Relaxed structures from a DFT study of interstitial H in amorphous InGaZnO4 of low density (5.24 g/cm³)

They can include metastable forms and reference structures, such as a clean host or a free molecule. Learned potentials proposed many of the starting structures, and made any amorphous part.

A periodic cell (24 Ga, 1 H, 24 In, 96 O and 24 Zn atoms, charge +1), relaxed in r2SCAN:
169
Lattice="13.4297 0 0 0 13.4297 0 0 0 13.4297" pbc="T T T"
O 3.956 2.409 0.074
Zn 4.295 5.966 0.093
In 7.746 5.244 0.161
O 5.384 10.192 0.183
O 8.936 9.709 0.286
O 6.886 1.865 0.365
O 12.307 2.495 0.492
O 11.474 8.193 0.745
O 9.872 1.524 0.976
Ga 9.583 11.302 1.092
O 1.976 0.131 1.192
O 1.702 3.076 1.355
O 8.559 6.505 1.552
O 5.093 12.837 1.627
O 12.407 13.268 1.623
O 3.627 5.25 1.687
In 9.681 8.189 1.695
In 13.357 8.229 1.726
Ga 4.762 10.92 1.68
O 7.933 3.884 1.85
In 0.471 1.366 1.915
Ga 3.5 3.422 2
Ga 6.698 2.59 2.126
In 11.043 2.835 2.222
O 3.07 10.742 2.211
O 8.505 12.238 2.232
O 10.727 10.62 2.355
Zn 9.281 0.492 2.523
O 1.76 7.794 2.587
Zn 2.839 12.649 2.574
O 5.049 2.789 2.833
O 10.805 4.762 2.824
Zn 12.382 11.671 2.842
O 6.134 10.713 2.901
Zn 8.87 5.161 2.968
O 0.061 9.976 3.015
O 7.519 1.241 3.076
In 6.586 12.779 3.096
In 2.467 5.99 3.274
O 12.095 7.41 3.298
Zn 2.086 9.559 3.341
O 12.72 2.332 3.471
O 0.501 5.019 3.527
O 8.841 8.532 3.545
Ga 12.178 5.623 3.723
O 1.705 1.52 3.772
O 2.938 3.905 3.835
O 10.141 1.572 3.864
Zn 9.638 10.361 3.917
Ga 1.138 3.296 4.093
Ga 6.564 9.815 4.399
O 3.122 12.601 4.43
O 6.2 8.046 4.513
Ga 11.785 1.123 4.638
O 12.17 12.761 4.613
O 8.045 5.545 4.673
Ga 7.943 7.375 4.707
In 12.64 8.827 4.744
Zn 4.546 3.203 4.838
Zn 8.163 1.277 4.972
O 3.422 6.515 5.043
O 8.091 10.7 5.1
O 6.602 13.194 5.133
Ga 2.589 0.738 5.196
O 2.918 9.381 5.193
O 10.996 9.977 5.297
Zn 4.467 8.132 5.421
O 11.921 5.499 5.54
O 6.703 2.523 5.601
Zn 3.629 11.189 5.566
O 4.124 1.559 5.819
O 5.483 10.547 5.767
O 1.032 3.589 5.904
O 0.49 7.579 5.94
O 0.307 10.26 5.939
O 11.76 1.987 6.288
In 7.5 4.274 6.279
Ga 6.891 11.703 6.286
In 0.412 5.527 6.442
O 8.482 7.903 6.372
In 12.199 11.591 6.39
Ga 5.771 1.041 6.499
Zn 11.161 4.087 6.487
Ga 1.569 9.034 6.469
O 8.784 0.534 6.623
O 1.394 0.665 6.585
O 4.822 4.353 6.672
Ga 3.667 5.793 6.701
In 9.471 9.742 6.797
O 9.399 3.696 6.999
Zn 9.978 1.866 7.299
In 0.209 2.29 7.276
O 4.678 7.34 7.335
O 3.112 11.688 7.467
O 5.929 12.8 7.498
O 10.495 11.42 7.561
O 2.12 5.684 7.691
O 7.871 10.909 7.78
O 12.693 4.183 7.9
O 7.313 5.596 7.869
In 9.092 6.762 8.044
O 10.545 8.32 7.952
O 2.068 8.802 8.185
O 13.06 12.12 8.239
In 1.536 12.833 8.227
O 5.85 1.793 8.29
Ga 6.17 6.969 8.336
Ga 4.729 11.648 8.28
In 9.065 12.703 8.257
Zn 4.938 3.463 8.376
O 5.327 9.983 8.773
O 10.464 0.81 8.916
Zn 1.41 7.075 8.888
O 0.373 1.274 9.078
O 7.619 7.978 9.103
In 3.806 8.67 9.337
Zn 12.195 13.416 9.315
O 10.321 6.016 9.624
In 11.499 7.899 9.621
In 7.268 10.018 9.636
Ga 6.102 0.574 9.662
O 13.145 6.706 9.666
In 12.374 4.783 9.838
O 7.738 13.125 9.828
O 4.836 12.594 9.878
O 5.303 6.96 9.991
O 4.484 3.95 10.129
O 2.018 12.609 10.331
O 2.631 7.252 10.377
Zn 3.81 5.691 10.521
Zn 10.41 1.775 10.578
O 8.903 10.874 10.745
H 1.875 0.046 10.758
O 10.863 3.617 10.77
Zn 0.19 1.847 10.916
Zn 7.002 7.252 10.992
O 3.626 10.101 11.087
Ga 3.601 11.933 11.078
O 12.06 0.706 11.294
O 5.91 1.363 11.33
Ga 9.76 5.156 11.308
O 0.131 3.795 11.376
O 11.36 8.696 11.47
O 6.477 9.109 11.506
Ga 8.571 12.619 11.482
O 8.38 6.299 11.812
O 9.227 0.923 11.865
In 5.2 3.198 11.947
O 1.778 1.624 11.981
Zn 10.137 10.061 12.033
O 2.843 5.254 12.244
O 11.377 5.698 12.248
Zn 2.047 7.196 12.269
Ga 4.698 9.161 12.284
O 8.938 3.823 12.551
Zn 11.974 3.826 12.601
Ga 12.035 7.381 12.638
O 3.895 12.905 12.585
O 7.292 12.193 12.716
In 1.786 3.617 12.759
O 5.83 4.94 12.867
O 3.854 7.728 12.926
O 10.271 11.987 12.931
Zn 7.217 10.246 12.999
In 5.829 0.139 13.142
Ga 8.612 2.128 13.149
O 0.381 7.471 13.149
Ga 2.869 0.87 13.237
In 11.423 0.381 13.269

A periodic cell (24 Ga, 1 H, 24 In, 96 O and 24 Zn atoms, charge +1), relaxed in HSE06:
169
Lattice="13.4297 0 0 0 13.4297 0 0 0 13.4297" pbc="T T T"
O 4.002 2.379 0.065
In 7.709 5.197 0.123
Zn 4.283 5.962 0.096
O 5.428 10.137 0.219
O 8.943 9.743 0.286
O 6.926 1.814 0.393
O 12.343 2.53 0.505
O 11.429 8.134 0.814
O 9.924 1.539 0.945
Ga 9.619 11.312 1.116
O 2.003 0.146 1.202
O 1.741 3.06 1.33
O 8.496 6.476 1.501
In 9.572 8.166 1.615
O 5.122 12.813 1.632
O 12.467 13.286 1.628
O 3.634 5.255 1.7
Ga 4.809 10.9 1.694
O 7.908 3.879 1.823
In 13.337 8.226 1.752
In 0.51 1.376 1.934
Ga 3.51 3.433 2.009
Ga 6.694 2.578 2.125
O 8.487 12.3 2.137
In 11.092 2.833 2.221
O 3.116 10.719 2.212
O 10.734 10.684 2.409
Zn 9.274 0.538 2.488
O 1.758 7.779 2.566
Zn 2.865 12.62 2.558
O 5.053 2.801 2.831
O 10.814 4.751 2.825
Zn 8.867 5.146 2.926
O 6.171 10.71 2.918
Zn 12.405 11.686 2.861
O 0.072 9.964 3.023
O 7.522 1.252 3.097
In 6.625 12.772 3.084
In 2.454 5.987 3.264
O 12.164 7.395 3.343
Zn 2.104 9.537 3.32
O 12.743 2.328 3.477
O 0.504 4.997 3.496
O 8.85 8.49 3.508
Ga 12.191 5.609 3.726
O 1.708 1.533 3.791
O 10.179 1.57 3.836
O 2.933 3.91 3.83
Zn 9.681 10.266 3.945
Ga 1.144 3.305 4.113
Ga 6.581 9.803 4.411
O 3.081 12.581 4.429
O 6.23 8.038 4.537
Ga 11.802 1.119 4.635
O 12.201 12.764 4.64
O 8.066 5.53 4.654
Ga 7.97 7.358 4.71
In 12.675 8.819 4.763
Zn 4.526 3.221 4.852
Zn 8.153 1.27 4.982
O 3.394 6.51 5.031
O 8.111 10.667 5.112
O 6.629 13.178 5.12
Ga 2.595 0.725 5.191
O 2.921 9.368 5.193
O 11.025 9.931 5.338
Zn 4.471 8.105 5.406
O 11.945 5.482 5.541
O 6.723 2.531 5.646
Zn 3.629 11.179 5.563
O 4.145 1.536 5.773
O 5.491 10.544 5.758
O 1.027 3.611 5.917
O 0.488 7.585 5.993
O 0.319 10.258 5.951
O 11.79 1.979 6.287
In 7.577 4.266 6.269
O 8.582 7.882 6.345
Ga 6.894 11.693 6.276
In 12.21 11.578 6.394
Ga 5.769 1.04 6.493
Zn 11.195 4.063 6.483
In 0.399 5.534 6.48
Ga 1.583 9.038 6.481
O 8.814 0.537 6.614
O 1.445 0.695 6.618
O 4.731 4.336 6.67
Ga 3.625 5.797 6.691
In 9.482 9.754 6.815
O 9.434 3.681 7.005
Zn 10.012 1.851 7.307
In 0.23 2.293 7.279
O 4.666 7.317 7.311
O 10.492 11.449 7.53
O 3.113 11.694 7.467
O 5.919 12.794 7.467
O 2.098 5.71 7.707
O 7.313 5.606 7.827
O 7.873 10.913 7.784
O 12.705 4.17 7.917
In 9.064 6.8 8.076
O 10.439 8.409 8.112
O 2.089 8.828 8.197
O 13.07 12.124 8.23
In 9.063 12.713 8.232
In 1.538 12.825 8.219
O 5.78 1.785 8.284
Ga 6.131 6.933 8.323
Ga 4.728 11.659 8.274
Zn 4.849 3.44 8.359
O 5.311 9.999 8.794
O 10.464 0.793 8.932
Zn 1.396 7.116 8.9
O 0.365 1.276 9.075
O 7.558 7.971 9.083
Zn 12.202 13.418 9.314
In 3.798 8.687 9.37
O 10.299 6.014 9.619
O 13.11 6.699 9.618
In 7.26 10.004 9.621
Ga 6.062 0.602 9.661
In 11.476 7.879 9.681
In 12.366 4.779 9.837
O 7.709 13.177 9.76
O 4.818 12.612 9.867
O 5.264 6.947 9.973
O 4.404 3.948 10.115
O 2.022 12.608 10.321
O 2.603 7.287 10.398
Zn 3.756 5.701 10.528
Zn 10.415 1.763 10.596
H 1.874 0.038 10.749
O 8.87 10.917 10.742
O 10.861 3.621 10.767
Zn 0.199 1.852 10.913
Zn 6.969 7.246 10.98
O 3.643 10.114 11.114
Ga 3.605 11.943 11.081
O 12.067 0.72 11.321
O 5.909 1.386 11.329
Ga 9.749 5.149 11.301
O 0.12 3.805 11.373
Ga 8.47 12.666 11.403
O 11.343 8.713 11.507
O 6.474 9.109 11.491
O 8.337 6.256 11.782
O 9.202 0.899 11.851
In 5.143 3.201 11.906
O 1.787 1.65 11.984
Zn 10.179 10.163 12.018
O 11.359 5.718 12.239
O 2.803 5.266 12.262
Zn 2.031 7.23 12.3
Ga 4.708 9.164 12.306
O 8.93 3.801 12.536
Zn 11.961 3.838 12.598
O 7.225 12.208 12.64
O 3.894 12.922 12.579
Ga 11.999 7.398 12.68
In 1.755 3.628 12.758
O 5.799 4.919 12.833
O 3.857 7.728 12.922
Zn 7.232 10.273 12.964
O 10.373 11.966 12.987
Ga 8.626 2.107 13.145
In 5.811 0.165 13.153
Ga 2.871 0.888 13.238
O 0.346 7.516 13.169
In 11.474 0.362 13.289

A periodic cell (24 Ga, 24 In, 96 O and 24 Zn atoms), relaxed in r2SCAN:
168
Lattice="13.4297 0 0 0 13.4297 0 0 0 13.4297" pbc="T T T"
In 7.74 5.206 0.136
Zn 4.298 6.019 0.097
O 4.079 2.346 0.179
O 5.367 10.187 0.211
O 8.894 9.702 0.291
O 6.943 1.793 0.381
O 12.323 2.504 0.506
O 11.44 8.22 0.773
O 9.894 1.497 0.943
Ga 9.57 11.278 1.112
O 1.952 0.141 1.204
O 1.736 3.095 1.358
O 8.513 6.481 1.545
O 5.071 12.84 1.636
O 12.418 13.258 1.629
O 3.661 5.271 1.694
In 9.621 8.169 1.672
In 13.338 8.213 1.725
Ga 4.737 10.935 1.691
O 7.982 3.848 1.825
In 0.46 1.397 1.903
Ga 3.547 3.431 1.97
Ga 6.725 2.571 2.103
In 11.03 2.825 2.205
O 3.041 10.743 2.208
O 8.482 12.236 2.217
O 10.71 10.618 2.385
Zn 9.266 0.489 2.492
O 1.752 7.779 2.571
Zn 2.802 12.651 2.582
O 5.098 2.831 2.837
O 10.796 4.749 2.831
Zn 12.377 11.662 2.832
O 6.121 10.708 2.897
Zn 8.859 5.145 2.963
O 0.045 9.959 3.006
O 7.517 1.23 3.089
In 6.576 12.775 3.093
In 2.471 5.978 3.267
O 12.11 7.375 3.301
Zn 2.07 9.545 3.331
O 12.702 2.326 3.468
O 0.511 4.994 3.515
O 8.821 8.511 3.541
Ga 12.186 5.588 3.723
O 1.692 1.504 3.785
O 2.961 3.893 3.823
O 10.124 1.558 3.851
Zn 9.637 10.321 3.938
Ga 1.171 3.288 4.094
Ga 6.566 9.789 4.375
O 3.126 12.591 4.428
O 6.197 8.022 4.497
Ga 11.769 1.114 4.625
O 12.151 12.749 4.592
O 8.031 5.524 4.671
Ga 7.935 7.353 4.716
In 12.641 8.792 4.741
Zn 4.578 3.188 4.82
Zn 8.156 1.284 4.968
O 3.414 6.517 5.031
O 8.077 10.675 5.104
O 6.598 13.168 5.134
Ga 2.584 0.721 5.208
O 2.905 9.365 5.173
O 10.989 9.921 5.319
Zn 4.467 8.135 5.42
O 11.928 5.477 5.538
O 6.684 2.524 5.597
Zn 3.615 11.171 5.563
O 5.463 10.495 5.741
O 4.126 1.549 5.804
O 1.037 3.57 5.904
O 0.302 10.239 5.905
O 0.492 7.557 5.953
O 11.733 1.959 6.286
In 7.474 4.275 6.296
Ga 6.837 11.667 6.285
O 8.489 7.884 6.373
In 12.175 11.563 6.35
Ga 5.767 1.027 6.498
Zn 11.15 4.074 6.485
In 0.407 5.502 6.467
Ga 1.566 9.027 6.459
O 1.401 0.624 6.601
O 8.696 0.61 6.669
O 4.827 4.352 6.656
Ga 3.668 5.789 6.683
In 9.437 9.75 6.811
O 9.384 3.712 7.006
Zn 9.958 1.884 7.331
In 0.203 2.25 7.26
O 4.668 7.333 7.306
O 3.076 11.639 7.443
O 10.418 11.498 7.465
O 5.876 12.776 7.482
O 2.133 5.665 7.69
O 7.828 10.901 7.785
O 12.689 4.14 7.877
O 7.274 5.602 7.885
In 9.046 6.776 8.086
O 10.441 8.387 8.063
O 2.064 8.805 8.176
O 13.02 12.043 8.192
In 8.981 12.726 8.248
O 5.817 1.79 8.283
Ga 4.663 11.671 8.311
In 1.505 12.775 8.26
Zn 4.912 3.461 8.36
Ga 6.12 6.975 8.351
O 5.284 10.011 8.8
O 10.408 0.798 8.939
Zn 1.405 7.08 8.856
O 0.262 1.224 9.04
O 7.558 7.987 9.117
Zn 12.122 13.375 9.181
In 3.747 8.729 9.406
O 13.099 6.669 9.485
O 10.29 5.992 9.631
In 7.228 10.029 9.65
Ga 6.01 0.598 9.685
In 11.477 7.856 9.651
In 12.434 4.714 9.826
O 7.631 13.103 9.823
O 4.679 12.683 9.86
O 5.234 6.989 9.996
O 4.444 3.974 10.099
O 1.802 12.664 10.337
O 2.561 7.267 10.392
Zn 3.752 5.708 10.507
Zn 10.589 1.731 10.624
O 8.881 10.888 10.746
O 10.899 3.603 10.784
Zn 0.667 0.836 10.908
Zn 6.936 7.264 11.015
Ga 3.364 12.059 11.044
O 3.562 10.188 11.098
O 12.151 0.547 11.309
O 5.867 1.416 11.338
Ga 9.732 5.132 11.297
Ga 8.514 12.63 11.45
O 0.106 4.193 11.506
O 11.329 8.675 11.492
O 6.421 9.134 11.508
O 9.281 0.877 11.831
O 8.317 6.271 11.781
In 5.089 3.24 11.947
Zn 10.138 10.084 12.034
O 1.774 1.757 12.105
O 2.899 5.23 12.267
Zn 2.009 7.168 12.287
Ga 4.627 9.239 12.287
O 11.211 5.706 12.374
O 8.883 3.78 12.485
Zn 11.977 3.839 12.602
O 3.837 12.937 12.582
Ga 11.961 7.351 12.681
O 7.25 12.215 12.7
In 1.627 3.719 12.78
O 5.806 4.941 12.885
O 3.81 7.77 12.912
Zn 7.185 10.269 12.997
O 10.294 11.933 12.969
In 5.772 0.164 13.134
Ga 8.628 2.081 13.102
O 0.326 7.428 13.159
In 11.448 0.323 13.263
Ga 2.875 0.926 13.288

A periodic cell (24 Ga, 1 H, 24 In, 96 O and 24 Zn atoms, charge -1), relaxed in r2SCAN:
169
Lattice="13.4297 0 0 0 13.4297 0 0 0 13.4297" pbc="T T T"
O 5.442 9.877 0.001
Zn 4.047 6.014 0.097
In 7.695 5.28 0.195
O 6.838 2.071 0.259
O 8.857 9.88 0.292
O 4.12 2.037 0.375
O 12.627 2.146 0.523
O 11.266 7.885 0.821
O 9.984 1.637 1.089
Ga 9.696 11.308 1.149
O 1.953 13.334 1.243
O 1.741 2.708 1.329
O 3.002 5.044 1.382
O 8.478 6.569 1.545
In 9.443 8.352 1.631
Ga 4.94 10.674 1.559
O 5.116 12.613 1.576
O 12.374 13.049 1.731
In 13.139 8.158 1.791
In 11.374 3.009 1.931
O 7.861 3.916 1.865
Ga 3.386 3.285 2.046
In 0.443 1.083 2.066
Ga 6.613 2.635 2.139
O 3.283 10.506 2.234
O 8.724 12.272 2.342
O 10.754 10.371 2.356
O 1.597 7.67 2.549
Zn 3.009 12.428 2.518
Zn 9.306 0.638 2.594
O 6.356 10.531 2.744
O 10.841 4.753 2.787
O 7.418 1.188 2.856
O 5.021 3.074 2.892
Zn 8.94 5.147 2.862
Zn 12.389 11.525 2.921
In 6.712 12.649 2.972
O 0.093 9.881 3.064
In 2.229 5.873 3.269
Zn 2.136 9.387 3.28
O 12.604 2.245 3.506
O 0.298 4.904 3.546
O 12.041 7.396 3.466
O 8.611 8.612 3.529
O 2.729 3.837 3.792
O 1.555 1.432 3.916
Ga 12.037 5.613 3.917
Zn 9.729 10.314 3.968
O 9.987 1.425 4.177
Ga 0.934 3.199 4.194
Ga 6.77 9.707 4.324
O 2.991 12.469 4.42
O 8.225 5.496 4.604
O 12.165 12.651 4.598
Ga 11.709 1.02 4.691
Ga 7.997 7.295 4.732
O 6.247 7.967 4.673
In 12.708 8.838 4.841
Zn 4.337 3.275 4.878
O 3.327 6.451 4.972
O 6.75 13.14 4.974
Zn 8.256 1.058 5.082
O 8.22 10.683 5.135
Ga 2.556 0.623 5.24
O 2.965 9.293 5.173
Zn 4.482 7.993 5.444
O 11.056 9.942 5.387
Zn 3.8 11.102 5.455
O 4.159 1.465 5.58
O 6.793 2.378 5.571
O 5.639 10.551 5.6
O 11.766 5.531 5.727
O 0.896 3.591 5.985
O 0.515 7.603 6.027
In 7.786 4.051 6.086
O 0.367 10.335 6.064
Ga 6.992 11.763 6.211
O 8.811 7.911 6.25
Ga 5.725 1.095 6.479
O 11.939 1.466 6.453
Ga 1.637 9.068 6.49
In 12.205 11.683 6.464
O 4.357 4.234 6.619
In 0.215 5.514 6.623
Ga 3.366 5.764 6.679
O 8.804 0.34 6.796
O 1.591 0.688 6.817
In 9.489 9.825 6.846
O 9.524 3.47 6.966
Zn 10.142 1.679 7.265
Zn 10.898 4.693 7.306
O 5.903 12.841 7.335
In 0.181 2.267 7.414
O 7.159 5.493 7.365
O 3.304 11.476 7.381
O 4.448 7.19 7.462
O 10.576 11.377 7.672
O 1.912 5.76 7.784
O 7.859 10.993 7.77
In 8.632 6.853 7.999
O 12.672 4.212 8.122
In 1.659 12.454 8.081
O 5.573 1.877 8.227
O 2.091 8.917 8.24
Ga 5.776 6.203 8.322
Ga 4.89 11.656 8.287
O 13.1 12.279 8.288
Zn 4.368 3.374 8.381
In 9.145 12.656 8.529
O 10.349 6.033 8.713
O 9.439 8.773 8.784
O 5.422 9.977 8.776
Zn 1.26 7.269 8.894
O 10.557 0.804 9.028
O 6.94 7.486 9.074
H 3.112 2.588 9.32
In 3.857 8.731 9.331
O 0.312 1.672 9.409
O 4.925 5.001 9.425
In 7.468 9.73 9.381
Zn 12.363 0.154 9.467
O 12.93 6.931 9.473
Ga 5.926 0.799 9.662
In 11.06 7.802 9.688
O 7.656 0.245 9.779
O 4.957 12.598 9.886
O 2.205 12.894 10.048
Zn 2.184 1.438 10.067
In 12.428 4.949 10.079
O 10.674 3.766 10.482
O 2.436 7.294 10.455
O 9.087 11.557 10.51
Zn 10.385 1.876 10.607
Zn 3.787 5.926 10.645
O 5.012 7.693 11.002
Ga 3.542 12.031 10.98
Zn 6.975 7.342 11.073
O 3.53 10.159 11.085
O 5.517 1.598 11.298
O 7.513 9.202 11.324
O 12.013 0.772 11.402
Zn 13.274 2.182 11.421
O 11.237 9.028 11.379
Ga 8.317 13.01 11.381
Ga 9.745 4.996 11.47
O 11.16 6.263 11.507
O 0.138 4.093 11.615
O 8.181 5.975 11.627
Zn 10.076 10.488 11.773
O 9.188 1.122 11.973
O 1.792 1.808 12.019
O 3.34 4.598 12.025
Zn 1.731 7.641 12.188
In 5.034 3.295 12.319
Ga 4.375 8.945 12.267
Ga 11.8 7.694 12.534
O 3.764 12.935 12.546
O 7.138 12.389 12.643
Zn 7.209 10.41 12.773
O 9.26 3.954 12.949
In 1.65 3.798 12.99
O 0.136 7.738 13.098
O 10.42 12.014 13.064
In 5.63 0.31 13.173
O 5.71 5.05 13.179
O 3.347 7.773 13.244
Ga 2.706 0.853 13.318
Ga 8.667 2.257 13.336
In 11.476 0.36 13.38

A periodic cell (24 Ga, 1 H, 24 In, 96 O and 24 Zn atoms, charge -1), relaxed in HSE06:
169
Lattice="13.4297 0 0 0 13.4297 0 0 0 13.4297" pbc="T T T"
In 7.624 5.236 0.193
Zn 4.051 6.025 0.167
O 4.159 1.948 0.268
O 6.889 1.992 0.319
O 8.805 9.882 0.362
O 12.718 2.213 0.556
O 11.241 7.973 0.808
O 10.06 1.668 1.061
Ga 9.716 11.29 1.13
O 2.007 13.41 1.248
O 1.809 2.893 1.355
O 8.453 6.522 1.507
Ga 4.973 10.662 1.543
In 9.37 8.303 1.571
O 5.155 12.6 1.551
O 3.294 5.232 1.684
O 12.479 13.118 1.744
In 13.118 8.19 1.795
O 7.76 3.942 1.889
In 11.426 3.018 1.955
In 0.527 1.164 2.071
O 8.679 12.381 2.128
Ga 6.592 2.595 2.156
Ga 3.391 3.442 2.17
O 3.312 10.526 2.216
O 10.761 10.476 2.409
Zn 3.079 12.457 2.488
Zn 9.318 0.681 2.558
O 1.563 7.698 2.571
O 10.839 4.742 2.802
O 6.364 10.527 2.754
O 7.444 1.217 2.945
O 4.987 2.959 2.921
Zn 8.917 5.124 2.855
Zn 12.395 11.573 2.923
In 6.755 12.652 2.925
O 0.081 9.896 3.063
Zn 2.131 9.427 3.248
In 2.24 5.959 3.373
O 12.628 2.256 3.526
O 12.052 7.396 3.456
O 8.677 8.526 3.507
O 0.313 4.932 3.573
O 1.59 1.492 3.915
O 2.731 3.899 3.909
Ga 12.041 5.621 3.918
Zn 9.758 10.172 3.988
O 10.005 1.383 4.171
Ga 0.942 3.241 4.233
Ga 6.729 9.72 4.342
O 2.993 12.493 4.394
O 8.196 5.482 4.61
O 12.192 12.648 4.629
Ga 11.722 1.01 4.688
Ga 7.989 7.284 4.725
O 6.248 7.973 4.661
In 12.73 8.824 4.828
Zn 4.321 3.259 4.948
O 6.772 13.072 4.927
Zn 8.226 1.038 5.053
O 3.323 6.492 5.065
O 8.219 10.62 5.128
Ga 2.548 0.624 5.234
O 2.961 9.302 5.169
O 11.065 9.867 5.427
Zn 3.777 11.114 5.437
Zn 4.492 8.012 5.477
O 4.139 1.455 5.637
O 6.775 2.366 5.613
O 5.619 10.54 5.623
O 11.772 5.544 5.726
O 0.873 3.603 6.02
O 0.522 7.585 6.01
In 7.764 4.045 6.089
O 0.363 10.308 6.061
Ga 7.001 11.747 6.195
O 8.763 7.895 6.265
O 11.922 1.485 6.443
Ga 5.711 1.1 6.519
Ga 1.637 9.047 6.481
In 12.197 11.631 6.454
In 0.196 5.516 6.65
O 4.344 4.248 6.682
Ga 3.354 5.774 6.748
O 8.783 0.329 6.782
O 1.554 0.674 6.794
O 9.505 3.476 6.943
In 9.477 9.8 6.854
Zn 10.115 1.677 7.233
Zn 10.885 4.689 7.277
O 5.903 12.83 7.304
In 0.153 2.256 7.396
O 7.148 5.441 7.418
O 3.277 11.506 7.354
O 4.451 7.168 7.54
O 10.552 11.373 7.635
O 1.878 5.762 7.812
O 7.85 10.971 7.77
In 8.621 6.819 7.992
O 12.643 4.196 8.126
In 1.627 12.45 8.058
O 2.087 8.898 8.23
Ga 4.869 11.652 8.242
O 5.548 1.861 8.253
O 13.083 12.23 8.278
Zn 4.366 3.368 8.425
Ga 5.767 6.152 8.378
In 9.145 12.656 8.504
O 10.34 6.033 8.703
O 5.362 9.96 8.729
O 9.422 8.749 8.771
Zn 1.237 7.274 8.927
O 10.543 0.828 9.009
O 6.945 7.45 9.079
In 3.835 8.698 9.334
In 7.383 9.647 9.295
Zn 12.309 0.11 9.431
O 0.312 1.595 9.356
H 3.103 2.571 9.374
O 12.887 6.926 9.447
O 4.9 4.979 9.501
O 7.642 0.213 9.742
Ga 5.922 0.779 9.668
In 11.036 7.805 9.681
O 4.937 12.587 9.843
Zn 2.184 1.369 10.044
O 2.2 12.839 10.022
In 12.359 4.968 10.05
O 10.639 3.793 10.518
O 2.414 7.296 10.48
O 9.265 11.694 10.5
Zn 10.355 1.887 10.595
Zn 3.76 5.924 10.721
Ga 3.549 11.982 10.941
O 5.004 7.68 10.993
Zn 6.981 7.361 11.09
O 3.53 10.124 11.069
O 5.552 1.616 11.283
Zn 13.252 2.151 11.255
O 11.315 9.068 11.327
O 7.456 9.246 11.251
Ga 8.326 13.035 11.345
O 11.985 0.762 11.408
O 0.102 4.045 11.514
Ga 9.728 5.019 11.523
O 11.131 6.31 11.52
Zn 10.378 10.684 11.646
O 8.174 5.998 11.668
O 9.161 1.144 11.951
O 1.758 1.727 12.002
O 3.236 4.601 12.128
Zn 1.729 7.68 12.223
In 4.941 3.285 12.276
Ga 4.394 8.939 12.259
Ga 11.794 7.745 12.532
O 3.795 12.864 12.507
O 7.128 12.387 12.559
Zn 7.243 10.416 12.737
In 1.534 3.667 12.916
O 9.214 3.957 12.97
In 5.651 0.308 13.142
O 5.677 5.03 13.071
O 0.119 7.766 13.119
O 10.589 11.981 13.11
Ga 2.759 0.785 13.249
O 3.36 7.782 13.236
Ga 8.684 2.24 13.339
In 11.575 0.378 13.411
O 5.465 9.861 13.418
